Relaxed structures: Im-3m Nb(110) on Ima2 Ca2Ga2O5(110)

11 cells of Nb(110) on 2 of Ca2Ga2O5(110), with [1-12] along [1-1-1]; the film is strained by +3.9% and −4.9% in the plane and +1.5% along its normal. The learned potential PET-MAD placed the film on the substrate, for up to three pairs of terminations. DFT then relaxed up to 6 Å on each side of the interface, with the rest of the substrate held and the rest of the film rigid, and the same atoms of each slab alone.

The interface (Ca32Ga32Nb55O80), relaxed in r2SCAN+rVV10:
199
Lattice="-2.6728 7.8013 0 -10.6912 0 0 0 0 46.08" pbc="T T F"
O -1.563 0.519 6.99
Ga -10.686 0.812 7.679
O -5.385 2.517 7.698
Ca -3.352 1.473 7.849
O -9.862 2.453 7.795
Ca -7.494 1.757 7.973
O -10.671 5.276 8.948
O -12.499 7.59 8.923
O -9.477 7.743 8.925
Ga -10.823 3.482 9.028
O -4.842 5.369 9.006
Ga -5.49 3.668 9.08
O -6.678 7.617 9.139
O -2.012 3.152 9.222
Ca -8.175 5.833 9.227
O -7.383 3.564 9.45
Ca -2.578 5.459 9.454
Ga -10.746 6.941 9.969
Ga -5.382 6.817 10.157
O -4.661 2.842 10.619
O -10.115 2.913 10.673
Ca -5.521 0.66 10.77
Ca -10.623 0.673 10.934
Ga -2.79 2.662 10.905
Ga -8.231 2.843 10.962
O -2.256 0.942 11.148
O -7.923 1.056 11.192
O -11.938 6.294 11.306
O -9.277 6.293 11.305
O -3.881 6.322 11.288
O -6.547 6.113 11.414
O -2.454 3.914 12.22
Ca -5.274 4.396 12.27
Ca -10.643 4.487 12.255
O -7.852 3.92 12.367
Ga -7.948 5.932 12.667
Ga -2.594 5.975 12.68
O -10.442 0.222 13.046
O -5.097 0.222 13.046
Ca -10.676 7.476 13.1
Ca -5.33 7.476 13.1
O -9.289 5.677 14.034
O -3.943 5.677 14.034
O -11.962 5.658 14.083
O -6.616 5.658 14.083
O -10.442 3.195 14.183
O -5.097 3.195 14.183
Ga -10.859 1.429 14.346
Ga -5.513 1.429 14.346
O -7.389 1.323 14.624
O -2.043 1.323 14.624
Ca -8.003 3.567 14.588
Ca -2.657 3.567 14.588
Ga -10.613 4.971 15.283
Ga -5.267 4.971 15.283
O -10.062 0.819 15.942
O -4.716 0.819 15.942
Ca -8.003 6.376 15.978
Ca -2.657 6.376 15.978
Ga -8.186 0.713 16.22
Ga -2.841 0.713 16.22
O -10.442 6.748 16.383
O -5.097 6.748 16.383
O -11.962 4.285 16.483
O -9.289 4.266 16.532
O -6.616 4.285 16.483
O -3.943 4.266 16.532
O -7.77 1.92 17.52
O -2.424 1.92 17.52
Ca -10.676 2.467 17.466
Ca -5.33 2.467 17.466
Ga -7.94 3.977 17.885
Ga -2.595 3.977 17.885
O -7.77 6.034 18.25
O -2.424 6.034 18.25
Ca -10.676 5.488 18.303
Ca -5.33 5.488 18.303
O -9.289 3.688 19.237
O -3.943 3.688 19.237
O -6.616 3.67 19.286
O -1.271 3.67 19.286
O -10.442 1.206 19.386
O -5.097 1.206 19.386
Ga -8.186 7.242 19.549
Ga -2.841 7.242 19.549
Ca -8.003 1.578 19.791
Ca -2.657 1.578 19.791
O -10.062 7.135 19.827
O -4.716 7.135 19.827
Ga -10.613 2.983 20.486
Ga -5.267 2.983 20.486
O -12.734 6.631 21.145
O -7.389 6.631 21.145
Ca -8.003 4.388 21.181
Ca -2.657 4.388 21.181
Ga -10.859 6.525 21.423
Ga -5.513 6.525 21.423
O -10.442 4.759 21.586
O -5.097 4.759 21.586
O -9.289 2.277 21.735
O -6.616 2.296 21.686
O -3.943 2.277 21.735
O -1.271 2.296 21.686
Ca -10.72 0.472 22.717
Ca -5.285 0.486 22.714
O -10.37 7.711 22.698
O -5.142 7.728 22.749
Ga -7.921 1.95 23.044
Ga -2.585 2.003 23.11
O -7.904 4.048 23.407
O -2.473 3.999 23.383
Ca -10.59 3.491 23.538
Ca -5.305 3.537 23.509
O -9.276 1.623 24.354
O -6.523 1.817 24.387
O -3.889 1.716 24.545
O -1.244 1.692 24.51
O -2.578 6.929 24.598
O -7.664 7.023 24.647
Ga -2.859 5.151 24.686
Ga -8.143 5.284 24.661
Ca -10.855 7.363 24.879
Ca -5.314 7.451 25.043
O -4.67 5.169 25.247
O -9.958 5.28 25.301
Ga -5.278 1.14 25.777
Ga -10.636 1.195 25.844
Ca -7.974 2.475 26.205
O -2.009 4.529 26.227
O -7.27 4.64 26.209
O -6.814 0.372 26.531
Ca -2.731 2.327 26.595
O -10.171 2.826 26.609
Ga -10.919 4.431 26.708
O -9.315 0.156 26.751
Ga -5.518 4.422 26.75
O -5.083 2.685 26.917
O -1.305 0.609 27.107
O -4.049 0.25 27.178
Ca -8.276 6.42 27.186
Ca -2.884 6.437 27.249
Ga -7.932 0.377 28.104
O -4.848 5.046 28.36
O -10.979 4.978 28.477
Nb -3.956 0.348 29.291
Nb -1.358 0.987 29.384
Nb -4.081 3.185 29.614
Nb -6.726 2.397 29.842
Nb -1.418 3.702 29.844
Nb -6.63 5.22 29.841
Nb -9.384 1.724 29.878
Nb -9.332 4.486 29.853
Nb -11.876 6.523 29.949
Nb -3.914 6.055 30.021
Nb -9.113 7.306 30.11
Nb -2.71 2.018 32.033
Nb -5.282 1.391 32.085
Nb -10.727 2.7 32.136
Nb -5.313 4.199 32.124
Nb -5.286 7.085 32.108
Nb -2.652 7.739 32.145
Nb -7.983 0.654 32.184
Nb -7.982 3.459 32.157
Nb -2.684 4.843 32.184
Nb -10.691 5.532 32.171
Nb -7.929 6.269 32.199
Nb -3.994 0.274 34.519
Nb -1.321 0.983 34.519
Nb -9.339 1.692 34.519
Nb -6.666 2.402 34.519
Nb -3.994 3.111 34.519
Nb -1.321 3.82 34.519
Nb -9.339 4.529 34.519
Nb -6.666 5.238 34.519
Nb -3.994 5.948 34.519
Nb -12.012 6.657 34.519
Nb -9.339 7.366 34.519
Nb -8.003 0.631 36.905
Nb -5.331 1.34 36.905
Nb -2.658 2.049 36.905
Nb -10.676 2.758 36.905
Nb -8.003 3.467 36.905
Nb -5.331 4.177 36.905
Nb -2.658 4.886 36.905
Nb -10.676 5.595 36.905
Nb -8.003 6.304 36.905
Nb -5.331 7.013 36.905
Nb -2.658 7.723 36.905
Nb -3.995 0.281 39.166
Nb -1.323 0.99 39.166
Nb -9.341 1.699 39.166
Nb -6.668 2.408 39.166
Nb -3.995 3.118 39.166
Nb -1.323 3.827 39.166
Nb -9.341 4.536 39.166
Nb -6.668 5.245 39.166
Nb -3.995 5.954 39.166
Nb -12.014 6.664 39.166
Nb -9.341 7.373 39.166

The strained slab of Im-3m Nb(110) alone (Nb55), relaxed in r2SCAN+rVV10:
55
Lattice="-2.6728 7.8013 0 -10.6912 0 0 0 0 22.4" pbc="T T F"
Nb -4.038 0.319 6.553
Nb -1.366 1.029 6.555
Nb -9.384 1.738 6.556
Nb -6.711 2.447 6.555
Nb -4.038 3.155 6.556
Nb -1.369 3.866 6.557
Nb -9.384 4.574 6.556
Nb -6.713 5.285 6.554
Nb -4.038 5.995 6.556
Nb -12.059 6.705 6.556
Nb -9.385 7.412 6.555
Nb -8.037 0.662 8.817
Nb -5.365 1.37 8.816
Nb -2.694 2.08 8.816
Nb -10.711 2.79 8.817
Nb -8.039 3.5 8.816
Nb -5.366 4.208 8.816
Nb -2.693 4.917 8.817
Nb -10.712 5.627 8.816
Nb -8.039 6.336 8.816
Nb -5.365 7.045 8.817
Nb -2.693 7.754 8.817
Nb -4.02 0.298 11.2
Nb -1.348 1.007 11.2
Nb -9.366 1.717 11.2
Nb -6.693 2.426 11.2
Nb -4.02 3.135 11.2
Nb -1.348 3.844 11.2
Nb -9.366 4.553 11.2
Nb -6.693 5.263 11.2
Nb -4.02 5.972 11.2
Nb -12.039 6.681 11.2
Nb -9.366 7.39 11.2
Nb -8.03 0.655 13.586
Nb -5.357 1.364 13.586
Nb -2.685 2.073 13.586
Nb -10.703 2.782 13.586
Nb -8.03 3.492 13.586
Nb -5.357 4.201 13.586
Nb -2.685 4.91 13.586
Nb -10.703 5.619 13.586
Nb -8.03 6.328 13.586
Nb -5.357 7.038 13.586
Nb -2.685 7.747 13.586
Nb -4.022 0.305 15.847
Nb -1.349 1.014 15.847
Nb -9.368 1.723 15.847
Nb -6.695 2.433 15.847
Nb -4.022 3.142 15.847
Nb -1.35 3.851 15.847
Nb -9.368 4.56 15.847
Nb -6.695 5.269 15.847
Nb -4.022 5.979 15.847
Nb -12.041 6.688 15.847
Nb -9.368 7.397 15.847
